Relaxed structures: Cd3Sr on amorphous SiO2

The learned potential PET-MAD made the oxide and the electrode by melting and quenching. DFT then relaxed the atoms toward forces of 0.1 eV/Å.

A periodic stack of oxide and electrode (Cd30O68Si34Sr10), relaxed in r2SCAN:
142
Lattice="10.5 0 0 0 10.5 0 0 0 25.9214" pbc="T T T"
O 8.95 3.417 0.222
O 2.42 5.82 0.222
Si 2.808 7.407 0.279
O 4.38 7.867 0.315
O 6.976 8.111 0.446
O 9.415 9.194 0.539
Si 3.362 2.657 0.749
Si 5.567 8.9 0.751
O 7.045 1.7 1.02
Si 8.362 8.223 1.286
Si 8.416 2.466 1.455
O 2.115 8.225 1.488
O 2.743 1.42 1.573
O 9.106 6.781 1.579
O 3.909 3.777 1.773
O 9.512 1.352 1.923
O 5.502 9.313 2.317
O 7.962 3.448 2.667
O 7.933 8.692 2.776
O 0.446 9.62 2.885
Si 1.925 8.912 2.96
Si 9.265 6.36 3.124
Si 10.231 0.585 3.207
Si 2.542 1.234 3.181
Si 4.024 3.788 3.385
O 2.892 10.156 3.412
O 1.01 1.518 3.609
O 10.281 5.117 3.617
Si 6.501 8.929 3.551
O 5.568 3.964 3.797
O 3.463 2.349 3.922
O 3.133 5.059 3.86
O 7.855 6.055 3.877
Si 7.005 3.219 3.975
O 2.382 7.689 3.96
O 10.065 7.385 4.175
O 5.716 7.679 4.238
O 6.863 1.672 4.268
O 9.188 0.453 4.398
Si 2.814 6.351 4.766
O 6.84 9.812 4.826
Si 0.026 6.026 4.989
Si 7.755 0.643 5.275
O 7.7 3.888 5.297
Si 7.861 5.48 5.414
O 1.468 6.031 5.692
O 4.029 6.508 5.804
Si 5.481 7.311 5.79
O 9.348 5.757 6.098
O 6.612 6.136 6.189
O 5.4 8.206 7.067
Cd 6.063 10.058 8.043
Sr 8.565 1.637 8.325
Sr 5.161 5.81 8.366
Cd 4.865 2.202 8.62
Cd 2.127 3.506 8.645
Sr 0.739 6.651 8.58
Cd 2.475 0.726 9.458
Cd 8.154 8.587 9.773
Cd 8.4 5.678 10.052
Cd 0.137 9.909 10.231
Cd 6.497 3.615 10.811
Cd 3.099 5.826 11.079
Cd 2.622 8.643 11.057
Sr 5.645 0.055 11.346
Cd 5.891 7.031 11.27
Sr 10.4 3.295 11.434
Cd 3.679 2.917 11.466
Cd 8.946 0.246 12.347
Cd 8.066 5.357 13.035
Sr 0.421 7.156 12.98
Cd 7.552 8.186 13.193
Cd 5.135 5.002 13.356
Cd 4.239 8.174 13.428
Cd 7.406 2.43 13.493
Sr 1.853 0.451 13.599
Cd 2.364 4.023 13.799
Cd 4.654 2.225 14.221
Cd 10.252 4.314 14.656
Cd 9.507 9.445 14.886
Cd 6.144 6.778 15.475
Cd 9.503 1.643 15.634
Sr 6.449 10.346 15.657
Cd 7.577 4.168 15.955
Cd 9.011 6.836 16.013
Cd 3.573 8.286 16.223
Cd 3.422 0.824 16.587
Cd 1.391 2.91 16.686
Cd 1.324 5.987 16.74
Sr 4.38 4.406 16.907
Sr 0.692 9.406 17.607
O 5.194 4.508 19.763
O 3.845 9.672 19.753
O 8.488 0.33 19.928
O 3.948 2.025 19.862
O 5.508 7.292 19.932
O 0.091 9.157 20.189
O 6.446 2.229 20.339
Si 5.082 8.805 20.414
O 6.213 9.994 20.394
Si 3.552 0.601 20.534
Si 5.042 3.041 20.533
Si 7.122 0.816 20.705
Si 5.462 5.851 20.73
O 1.947 0.575 20.762
Si 9.211 9.773 20.925
Si 1.003 9.936 21.373
O 6.79 5.458 21.636
O 8.175 8.728 21.604
O 4.197 5.867 21.759
O 10.15 0.045 22.047
O 4.363 0.586 21.971
O 4.622 8.537 21.953
O 4.558 3.354 22.056
O 7.71 1.017 22.211
O 1.748 8.964 22.403
Si 4.213 4.713 22.916
Si 4.734 9.815 22.946
Si 7.537 8.621 23.128
Si 6.892 5.636 23.292
O 6.84 7.23 23.44
O 6.307 9.693 23.407
O 9.086 2.88 23.552
Si 8.109 1.595 23.674
O 2.821 4.738 23.718
O 5.51 4.99 23.876
O 8.884 8.707 24.013
Si 2.049 9.191 23.991
O 8.188 5.141 24.129
O 3.539 9.869 24.056
O 6.678 1.867 24.377
O 8.904 0.636 24.707
Si 9.288 4.05 24.677
O 0.294 4.704 24.705
O 0.767 9.942 24.656
O 2.185 7.801 24.753
Si 9.674 9.754 24.963
Si 1.896 4.685 25.072
O 2.189 3.252 25.744
Si 5.993 1.374 25.766
O 4.609 2.193 25.771
O 5.592 10.303 25.864

A periodic stack of oxide and electrode (Cd30O68Si34Sr10), relaxed in r2SCAN:
142
Lattice="10.5 0 0 0 10.5 0 0 0 26.1938" pbc="T T T"
O 3.817 0.463 0.011
O 1.665 6.4 0.147
O 3.015 4.167 0.648
O 5.609 9.206 0.815
Si 7.001 8.437 1.041
O 10.376 8.118 1.169
O 8.188 9.487 1.335
Si 4.509 10.28 1.279
Si 0.819 6.843 1.469
O 2.005 1.951 1.842
O 10.398 0.192 1.934
O 10.439 5.528 1.851
Si 9.629 9.276 2.046
O 3.307 9.445 1.988
O 5.256 0.977 2.085
Si 2.774 3.382 2.066
O 6.872 7.435 2.327
Si 0.632 1.461 2.616
O 10.211 2.831 2.617
O 1.791 7.357 2.687
O 4.14 3.158 2.898
Si 0.203 4.355 2.955
O 4.36 7.163 3.017
Si 3.111 8.21 3.034
O 1.833 4.264 3.055
Si 5.121 1.952 3.364
Si 5.81 7.711 3.527
O 9.412 8.733 3.558
O 5.601 9.348 3.655
O 6.475 2.6 3.954
O 1.032 0.94 4.088
O 10.059 4.875 4.299
O 4.386 1.016 4.531
O 3.175 8.984 4.498
Si 4.523 9.905 4.758
O 6.154 7.268 5.037
O 7.565 4.762 5.187
Si 9.247 8.599 5.178
Si 6.899 3.265 5.426
Si 9.082 5.332 5.498
O 9.261 6.981 5.585
Si 0.789 0.531 5.66
O 7.804 9.147 5.709
O 10.395 9.625 5.761
O 8.111 2.379 6.111
O 5.185 9.529 6.212
O 0.129 1.903 6.262
Si 6.479 8.31 6.331
O 2.196 0.361 6.409
O 5.643 3.055 6.402
Sr 3.269 2.622 6.75
O 9.607 4.455 6.773
Si 9.466 2.773 7.114
Sr 3.014 9.143 7.84
Sr 6.773 1.262 7.963
Cd 2.982 5.904 8.366
Cd 6.746 7.54 8.804
Cd 5.538 4.926 9.007
Cd 9.325 8.952 9.021
Cd 0.559 4.618 9.118
Cd 3.978 0.847 10.027
Sr 10.461 1.539 10.098
Cd 3.16 3.523 10.138
Cd 0.984 7.405 10.095
Cd 8.918 6.09 10.471
Cd 7.561 3.607 10.665
Cd 6.602 1.069 11.424
Cd 6.202 6.484 11.431
Cd 5.165 9.126 11.547
Cd 2.141 9.656 11.605
Cd 3.333 6.88 11.777
Sr 8.699 8.849 12.484
Cd 4.546 4.351 12.71
Sr 0.923 4.734 12.709
Cd 3.024 1.922 12.79
Cd 8.686 2.12 13.096
Cd 7.949 5.04 13.349
Cd 0.583 0.649 13.614
Cd 1.429 8.059 13.994
Cd 5.95 10.446 14.008
Sr 5.138 7.076 14.697
Cd 6.28 2.941 14.914
Cd 3.185 10.334 15.098
Cd 9.552 6.524 15.326
Cd 8.558 0.155 15.6
Cd 3.437 3.174 15.563
Sr 9.938 3.186 16.134
Cd 1.944 5.902 16.183
Cd 7.55 8.143 16.888
Sr 0.544 8.955 17.128
Sr 5.632 0.522 17.371
Cd 3.807 8.072 17.642
O 0.264 3.364 18.648
O 2.567 2.416 19.669
O 8.639 4.58 19.727
O 5.074 1.237 19.816
Si 0.963 2.351 19.812
O 6.142 6.006 19.809
O 0.495 0.793 19.888
Si 10.239 4.412 19.879
O 0.193 8.574 19.923
O 0.355 5.887 20.239
O 4.692 3.881 20.343
Si 4.012 2.447 20.356
Si 7.638 5.676 20.418
O 8.533 7.011 20.612
Si 10.139 7.253 20.766
Si 0.395 9.961 20.826
O 0.352 3.339 20.978
Si 5.438 5.134 21.039
Si 5.057 0.572 21.361
O 4.366 9.618 21.458
O 6.937 4.9 21.718
O 1.733 9.792 21.723
O 9.531 9.988 21.73
O 3.992 1.755 21.842
O 4.405 5.745 22.097
O 6.447 0.658 22.173
O 10.359 7.662 22.351
Si 3.101 9.335 22.47
O 3.084 7.792 22.942
Si 9.434 8.89 22.967
O 0.185 1.913 23.341
O 8.027 8.166 23.305
Si 4.099 6.615 23.434
Si 6.596 0.721 23.813
O 3.371 10.234 23.767
O 5.513 7.271 23.908
O 8.088 1.268 24.187
O 9.899 9.856 24.21
Si 9.703 0.995 24.335
O 5.299 1.553 24.349
Si 6.779 8.176 24.358
O 6.366 9.739 24.403
O 2.615 2.074 24.583
Si 1.061 2.512 24.642
O 3.401 5.663 24.56
Si 3.793 0.98 24.704
O 1.189 4.115 24.944
O 0.002 1.663 25.636
Si 2.328 5.079 25.66
O 7.27 7.676 25.82

A periodic stack of oxide and electrode (Cd30O68Si34Sr10), relaxed in r2SCAN:
142
Lattice="10.5 0 0 0 10.5 0 0 0 26.7823" pbc="T T T"
Si 2.56 5.524 0.242
O 0.217 2.332 0.281
Si 1.18 9.785 0.283
Si 10.397 6.919 0.624
O 1.017 5.745 0.72
O 0.627 8.339 0.656
O 3.377 4.63 1.352
O 5.861 8.312 1.403
Si 3.371 2.991 1.481
O 1.081 0.237 1.59
Si 0.666 1.802 1.757
O 9.358 6.951 1.852
O 1.977 2.613 2.229
O 4.591 2.261 2.252
O 6.417 0.267 2.417
Si 6.291 9.149 2.718
O 9.973 1.988 2.85
Si 5.696 1.522 3.183
Si 8.927 7.447 3.321
O 7.747 8.585 3.253
O 6.653 2.746 3.686
O 4.999 8.947 3.709
O 8.334 6.134 4.042
O 10.296 7.845 4.178
O 2.721 0.126 4.403
Si 9.883 2.415 4.417
O 9.989 4.032 4.528
O 5.17 0.806 4.565
Si 4.211 9.981 4.704
O 3.217 2.651 4.839
O 4.307 5.102 4.903
O 0.633 1.65 5.124
O 1.831 6.08 5.129
O 8.492 2.003 5.23
Si 7.137 2.997 5.231
Si 9.022 5.192 5.157
Si 2.263 1.414 5.331
Si 0.607 7.135 5.438
Si 4.247 3.621 5.616
O 7.746 4.402 5.768
O 5.684 2.977 6.045
Si 3.179 5.697 5.964
O 9.943 6.164 6.096
O 4.008 9.238 6.11
O 1.33 8.319 6.317
O 2.375 1.187 6.905
O 3.306 4.249 6.861
O 3.507 6.897 6.952
Si 2.94 8.449 7.118
Sr 0.244 10.479 7.435
Sr 3.285 2.433 8.784
Cd 8.913 7.816 9.099
Cd 2.588 9.223 9.573
Cd 6.775 2.705 9.681
Cd 8.283 0.096 9.8
Cd 8.675 5.009 9.819
Cd 3.235 5.632 10.589
Cd 0.691 0.799 10.716
Cd 0.919 3.884 10.941
Cd 5.735 0.477 11.107
Cd 4.749 7.983 11.214
Cd 6.064 4.899 11.49
Cd 7.572 8.487 11.748
Sr 0.647 7.795 11.889
Cd 3.148 10.281 12.191
Sr 8.837 2.399 12.709
Cd 8.582 5.909 12.71
Sr 3.538 2.969 13.02
Cd 3.225 6.276 13.597
Cd 0.719 0.261 13.702
Cd 0.652 4.802 13.67
Cd 5.98 6.966 13.831
Cd 8.934 9.132 14.206
Sr 5.683 10.195 14.385
Cd 6.538 4.244 14.474
Cd 2.543 8.742 14.739
Cd 1.016 2.459 15.561
Cd 9.076 6.098 15.584
Cd 5.33 2.484 16.317
Cd 7.233 8.014 16.424
Cd 3.099 0.555 16.553
Cd 1.089 5.396 16.636
Sr 4.3 6.259 16.836
Sr 10.344 9.766 17.171
Sr 8.739 3.139 17.271
Cd 2.838 3.288 17.735
O 8.787 0.847 18.383
Cd 7.187 5.989 18.404
Sr 6.137 10.481 18.468
Cd 5.668 3.562 18.98
Si 9.17 1.182 19.903
O 9.823 2.716 19.919
O 10.288 0.059 20.38
O 0.093 7.865 20.527
O 0.514 5.09 20.667
O 7.866 1.196 20.865
O 5.396 0.407 20.974
Si 6.335 1.901 21.056
Si 10.281 3.687 21.127
Si 0.558 6.551 21.402
Si 10.359 9.27 21.367
O 2.036 6.941 21.987
O 3.733 9.004 22.011
O 0.731 2.799 22.12
O 9.011 4.144 22.061
O 8.913 9.201 22.054
Si 4.99 9.995 22.279
O 1.113 9.346 22.415
O 10.004 6.485 22.649
O 6.295 2.259 22.681
Si 2.404 8.368 22.7
O 6.301 9.109 22.659
Si 7.82 9.208 23.219
Si 9.407 5.123 23.307
O 4.549 0.516 23.468
Si 0.636 2.917 23.738
Si 5.381 1.846 23.943
O 7.968 0.058 24.085
O 0.162 4.433 24.082
O 8.118 7.978 24.188
O 8.181 5.415 24.311
O 2.663 8.143 24.287
O 10.028 1.964 24.417
O 2.012 2.491 24.43
O 4.473 3.1 24.394
Si 8.181 6.764 25.219
O 6.142 1.421 25.312
Si 3.157 3.187 25.315
Si 7.395 0.449 25.548
O 2.703 4.704 25.63
O 4.915 8.516 25.639
Si 3.328 8.289 25.762
Si 10.025 1.395 25.922
O 0.274 10.457 25.905
O 9.567 6.753 26.04
O 6.929 6.92 26.228
O 8.497 1.254 26.391
O 7.13 9.598 26.376
O 2.687 9.572 26.52
Si 6.188 8.316 26.61
O 3.361 2.421 26.735
O 3.164 6.984 26.71

A periodic stack of oxide and electrode (Cd30O68Si34Sr10), relaxed in r2SCAN:
142
Lattice="10.5 0 0 0 10.5 0 0 0 25.4497" pbc="T T T"
Si 7.174 3.977 0.145
O 5.806 4.813 0.166
Si 4.329 5.354 0.491
O 10.28 2.829 0.746
O 8.457 4.794 0.713
O 2.293 2.083 1.051
O 7.033 2.679 1.111
O 4.432 6.784 1.227
Si 3.378 8.011 1.185
O 8.042 9.21 1.151
O 0.517 5.276 1.302
Si 9.792 4.22 1.417
O 3.566 4.337 1.485
O 1.954 7.437 1.718
O 9.844 7.553 1.839
Si 3.305 2.849 2.049
O 4.7 2.044 2.076
Si 0.63 6.657 2.132
O 3.832 9.222 2.105
Si 8.993 8.795 2.414
Si 6.231 2.362 2.473
O 10.112 9.89 2.912
O 9.508 4.101 3.02
O 6.966 1.135 3.266
O 2.633 2.98 3.524
O 6.185 3.651 3.504
O 0.469 6.229 3.747
O 8.188 8.412 3.721
Si 4.14 9.191 3.71
O 0.368 1.698 3.856
O 5.678 8.734 3.882
O 4.066 0.311 4.074
Si 10.342 0.228 4.282
Si 10.099 4.908 4.293
O 3.155 8.298 4.545
Si 1.46 2.644 4.576
Si 6.91 8.099 4.705
Si 7.454 1 4.831
O 6.846 6.479 4.755
O 8.888 0.323 5.018
Si 6.196 3.391 5.112
O 0.736 4.023 5.067
O 0.966 10.14 5.328
Si 4.626 0.926 5.44
O 7.542 2.511 5.395
O 9.005 5.257 5.393
O 4.83 2.547 5.473
O 6.174 0.402 5.686
Sr 1.44 7.644 5.806
O 1.902 1.985 5.996
Si 7.557 5.806 6.081
O 6.374 4.561 6.197
O 7.114 8.58 6.2
O 3.674 0.283 6.596
Si 1.933 0.392 6.645
Sr 5.911 9.607 7.923
Sr 0.998 3.607 8.169
Cd 8.056 7.038 8.331
Sr 6.045 4.049 8.695
Cd 3.131 6.277 8.769
Cd 0.961 10.471 9.014
Cd 0.407 7.281 9.058
Cd 8.855 1.53 9.182
Cd 3.57 1.449 9.69
Cd 8.877 9.226 10.031
Cd 5.723 7.138 10.286
Cd 3.255 4.084 10.635
Cd 8.72 3.818 11.081
Cd 3.94 9.468 11.051
Cd 0.672 5.38 11.476
Cd 1.172 8.597 11.503
Sr 6.524 1.155 11.947
Cd 3.303 6.697 12.018
Cd 8.225 6.671 11.976
Sr 0.869 1.653 12.121
Cd 5.954 4.793 12.14
Cd 8.989 9.32 12.928
Cd 5.794 8.264 13.012
Cd 3.929 2.988 13.178
Cd 3.734 0.142 13.773
Cd 10.335 6.873 14.204
Cd 1.205 9.397 14.295
Cd 1.579 4.377 14.408
Sr 8.499 4.13 14.519
Cd 4.389 5.643 14.575
Cd 8.339 0.702 15.005
Cd 7.618 7.681 15.302
Cd 0.471 1.784 15.938
Cd 5.744 9.799 15.983
Cd 2.464 7.106 16.078
Sr 3.882 2.594 16.5
Cd 2.798 9.889 16.782
Sr 10.027 9.002 17.31
O 4.787 3.987 18.442
O 7.28 3.227 19.273
O 2.378 2.984 19.48
Si 5.962 4.119 19.639
O 10.056 3.197 19.722
Si 3.579 4.099 19.697
Sr 2.888 7.763 19.693
O 3.047 5.553 19.796
O 0.763 0.886 20.009
O 8.639 1.025 20.037
O 6.446 5.632 20.009
Si 8.551 2.642 20.116
O 8.772 6.79 20.105
O 9.768 9.182 20.11
Si 0.988 2.492 20.179
Si 10.235 7.543 20.468
Si 9.911 0.19 20.632
O 4.819 3.671 20.754
Si 7.473 6.447 20.989
O 8.19 3.006 21.643
O 6.823 7.83 21.608
O 1.123 2.715 21.785
O 10.126 7.446 22.137
O 9.983 0.368 22.239
O 7.77 5.522 22.29
O 1.887 5.071 22.412
O 2.991 7.377 22.746
O 4.8 9.301 22.743
Si 8.344 4.105 22.801
Si 0.956 3.849 22.903
Si 6.214 8.431 22.977
O 9.915 4.26 23.134
Si 2.344 6.1 23.551
Si 0.005 0.075 23.741
Si 0.009 7.734 23.66
Si 4.03 8.197 23.695
O 0.784 9.164 23.717
O 5.419 7.312 23.881
O 7.143 9.287 23.959
O 7.519 3.57 24.074
O 1.005 6.63 24.293
O 0.977 1.126 24.435
O 1.566 3.522 24.365
O 3.429 5.546 24.598
O 9.184 7.85 24.582
O 9.234 0.008 24.725
Si 8.361 9.187 25.014
O 3.324 8.562 25.092
Si 1.142 2.378 25.423

A periodic stack of oxide and electrode (Cd30O68Si34Sr10), relaxed in r2SCAN:
142
Lattice="10.5 0 0 0 10.5 0 0 0 25.6389" pbc="T T T"
Si 0.778 0.44 0.094
O 5.692 4.418 0.171
Si 0.818 6.056 0.511
O 1.458 1.834 0.656
Si 0.479 3.139 0.816
O 7.567 9.713 0.854
O 4.885 8.008 1.057
O 0.968 9.795 1.231
O 0.954 4.613 1.25
Si 5.589 5.07 1.63
O 0.531 7.209 1.626
O 6.85 6.165 1.817
O 9.864 2.744 1.945
O 4.147 5.741 1.963
Si 4.141 7.348 2.324
Si 1.192 8.55 2.252
Si 7.55 9.963 2.423
O 2.727 8.108 2.551
O 6.167 0.303 2.651
O 8.988 0.141 2.821
O 6.184 4.188 2.916
O 8.867 4.863 3.101
Si 7.352 5.34 3.144
Si 9.642 3.483 3.364
O 7.419 8.651 3.383
O 0.486 9.102 3.643
O 5.019 7.476 3.67
Si 10.2 0.022 3.895
O 0.865 1.191 4.025
Si 5.49 0.547 4.091
O 0.562 3.783 4.079
O 4.256 1.569 4.193
Si 6.464 7.751 4.331
O 8.788 2.584 4.419
O 7.202 6.263 4.477
O 4.997 9.728 4.901
O 6.731 1.085 4.984
Si 1.107 2.557 4.987
O 9.482 0.152 5.385
O 2.573 2.96 5.476
Si 9.117 1.735 5.788
Si 3.735 1.845 5.752
O 6.501 8.139 5.917
O 0.082 2.304 6.255
O 3.085 0.621 6.511
Si 6.44 1.411 6.55
O 5.117 2.366 6.542
Si 5.228 9.183 6.496
O 7.959 1.94 6.919
Sr 1.315 9.668 6.925
Sr 7.796 6.411 7.181
O 6.1 10.477 7.272
Cd 1.386 6.312 7.771
Cd 3.961 7.66 8.211
Cd 3.93 4.88 8.565
Cd 1.249 3.575 9.039
Cd 9.483 8.756 9.289
Cd 3.01 1.244 9.393
Cd 8.088 3.442 9.579
Cd 9.85 5.782 9.722
Cd 0.138 0.94 9.827
Sr 6.471 10.199 9.847
Cd 5.252 2.825 10.139
Cd 2.25 9.029 10.185
Sr 6.38 5.904 10.967
Cd 3.195 4.346 11.558
Cd 1.437 6.587 11.704
Cd 9.113 7.629 11.994
Cd 9.173 0.129 12.156
Cd 7.119 2.348 12.255
Sr 10.261 3.502 12.256
Cd 4.047 8.161 12.584
Sr 3.779 1.235 12.779
Cd 1.2 9.393 12.97
Cd 4.858 5.649 13.807
Cd 7.859 5.559 14.048
Cd 2.255 4 14.24
Sr 7.155 8.86 14.433
Cd 0.001 6.694 14.467
Cd 7.658 2.819 15.06
Cd 3.572 9.417 15.223
Cd 0.308 9.255 15.679
Cd 10.233 4.228 15.792
Cd 4.598 3.57 15.884
Cd 5.727 0.937 16.188
Cd 6.248 5.905 16.452
Sr 1.975 1.524 16.646
Sr 2.672 6.449 16.718
Cd 8.856 0.689 16.779
Sr 9.364 6.917 17.797
Si 9.894 2.853 18.024
O 7.483 5.292 18.233
O 1.267 6.679 18.593
O 0.987 2.476 18.762
O 9.113 3.507 19.362
Si 7.984 4.666 19.593
O 2.269 0.521 20.148
Si 1.824 6.756 20.081
Si 1.227 1.814 20.223
O 8.78 5.988 20.238
O 2.527 8.251 20.322
O 2.827 5.479 20.409
O 9.423 8.515 20.391
O 10.293 1.01 20.49
O 6.886 4.12 20.677
Si 9.813 10.024 21.035
Si 2.199 9.658 21.062
O 1.854 3.017 21.2
O 0.637 6.624 21.184
Si 9.582 7.027 21.159
O 4.413 3.573 21.496
Si 2.929 4.265 21.507
O 8.39 10.358 21.72
Si 6.007 3.392 21.817
O 0.703 9.579 21.758
O 6.499 1.818 21.983
O 3.138 9.899 22.361
Si 7.729 0.995 22.654
O 9.031 6.886 22.656
O 2.701 5.076 22.948
O 8.916 2.036 23.081
O 6.255 4.066 23.265
O 2.095 7.773 23.437
Si 2.539 9.327 23.756
Si 2.826 6.381 23.918
O 7.374 0.209 24.039
O 4.375 6.779 24.249
Si 8.894 6.771 24.258
O 1.421 10.326 24.382
O 6.23 8.496 24.522
O 7.711 5.722 24.633
Si 9.146 2.277 24.662
Si 6.899 4.317 24.709
O 8.744 8.329 24.701
O 3.722 9.287 24.845
Si 7.517 9.358 24.934
O 10.332 3.33 24.972
O 10.192 6.187 25.012
Si 4.801 8.11 25.088
O 7.792 3.027 25.191
O 9.724 0.886 25.371
O 2.236 6.154 25.404

A periodic stack of oxide and electrode (Cd30O68Si34Sr10), relaxed in r2SCAN:
142
Lattice="10.5 0 0 0 10.5 0 0 0 24.6336" pbc="T T T"
O 5.561 3.661 0.063
O 8.513 3.052 0.492
Si 3.263 6.277 0.474
O 4.863 9.772 0.475
O 7.433 10.194 0.483
O 2.456 4.868 0.612
Si 6.045 5.101 0.655
Si 3.612 0.271 0.86
O 4.767 6.021 0.956
O 0.518 3.018 1.054
Si 10.124 7.214 1.196
O 2.296 9.978 1.345
O 0.156 5.69 1.39
O 2.627 7.422 1.386
Si 1.186 4.444 1.516
O 8.539 7.221 1.514
Si 9.563 2.493 1.588
O 9.37 0.871 1.824
Si 7.834 0.249 1.943
O 6.974 5.163 1.986
O 4.028 1.293 2.056
O 0.345 8.286 2.184
Si 1.921 8.64 2.16
O 7.038 1.62 2.326
Si 7.819 6.359 2.704
O 9.266 3.299 2.958
O 1.634 4.122 3.043
O 7.38 9.708 3.088
O 5.364 3.209 3.441
Si 4.301 1.923 3.517
O 6.876 7.262 3.637
O 8.969 5.841 3.686
O 2.464 8.836 3.668
Si 6.608 2.168 3.77
O 3.219 6.338 3.777
O 4.926 8.646 4.247
Si 6.581 8.755 4.19
O 2.931 2.151 4.303
O 5.476 1.088 4.418
Si 1.776 3.283 4.423
Si 3.541 7.854 4.394
Si 9.361 3.113 4.554
O 7.874 2.332 4.809
O 0.377 2.495 4.78
O 0.648 6.293 4.935
Si 2.218 6.001 5.069
Si 9.517 6.064 5.25
O 2.302 4.415 5.485
O 9.381 4.341 5.607
O 7.06 9.177 5.65
O 2.957 7.296 5.873
Sr 6.485 0.747 6.929
Sr 7.713 7.712 7.42
Cd 4.362 6.344 7.979
Sr 9.691 3.968 8.119
Cd 1.625 1.379 8.263
Cd 6.243 4.211 8.452
Cd 2.623 4.126 8.705
Cd 9.493 0.255 8.779
Cd 4.436 8.911 9.117
Cd 1.594 9.404 9.899
Cd 4.615 2.498 10.332
Cd 7.962 2.201 10.399
Cd 7.738 5.99 10.384
Cd 9.502 8.31 10.632
Cd 6.24 10.491 10.668
Cd 0.377 5.761 10.832
Sr 3.656 6.163 11.348
Sr 1.002 2.456 11.376
Cd 6.545 4.095 12.078
Cd 6.447 8.059 12.114
Cd 3.736 9.777 12.09
Cd 1.163 8.45 12.726
Cd 3.926 3.053 13.043
Cd 8.595 9.951 12.992
Cd 8.631 2.381 13.362
Cd 5.777 0.844 13.629
Sr 8.979 6.221 13.645
Cd 5.61 6.111 13.991
Cd 2.55 4.792 14.797
Sr 2.4 0.661 14.89
Cd 6.17 3.459 14.994
Cd 5.401 8.861 15.011
Cd 2.675 7.628 15.209
Cd 10.3 8.863 15.317
Cd 0.061 3.433 15.557
Sr 8.005 0.866 16.4
Cd 8.137 4.675 16.62
Cd 7.856 7.813 16.632
Sr 5.033 5.897 17.319
Sr 0.443 6.281 17.515
O 6.704 0.846 18.261
O 8.926 1.866 19.066
Si 6.783 8.488 19.094
O 1.28 1.914 19.336
O 6.111 6.926 19.351
Si 7.316 1.572 19.497
O 3.995 2.506 19.643
O 6.587 2.995 19.88
Si 10.251 1.988 19.962
O 0.785 5.818 19.973
O 5.622 9.383 20.029
O 4.862 4.938 20.191
Si 2.564 2.203 20.324
Si 5.136 3.346 20.466
O 7.835 8.694 20.451
O 10.138 3.458 20.713
Si 5.791 6.172 20.742
O 7.278 0.769 20.942
O 10.235 0.754 20.992
O 2.191 3.619 21.044
Si 0.84 4.476 21.028
O 2.605 7.349 21.104
Si 6.765 9.738 21.157
Si 1.119 6.802 21.305
O 2.782 1.05 21.425
O 7.089 5.526 21.454
O 0.159 8.009 21.693
O 5.068 7.156 21.803
O 4.934 3.109 22.071
O 0.939 5.502 22.296
Si 3.641 7.711 22.308
Si 10.177 0.523 22.575
O 3.468 9.295 22.61
O 6.375 9.506 22.74
Si 2.661 0.199 22.785
O 7.349 2.937 22.804
Si 7.873 5.786 22.85
O 8.412 7.282 22.79
Si 9.666 8.235 22.971
O 9.199 9.79 22.951
O 9.073 4.699 23.112
O 1.098 10.469 23.085
O 9.801 1.971 23.2
Si 5.851 2.772 23.366
Si 8.75 3.157 23.533
O 3.227 6.833 23.591
O 5.736 1.253 23.803
O 3.185 0.997 24.101
O 6.847 5.765 24.068
Si 6.124 10.247 24.16
O 10.412 7.774 24.33
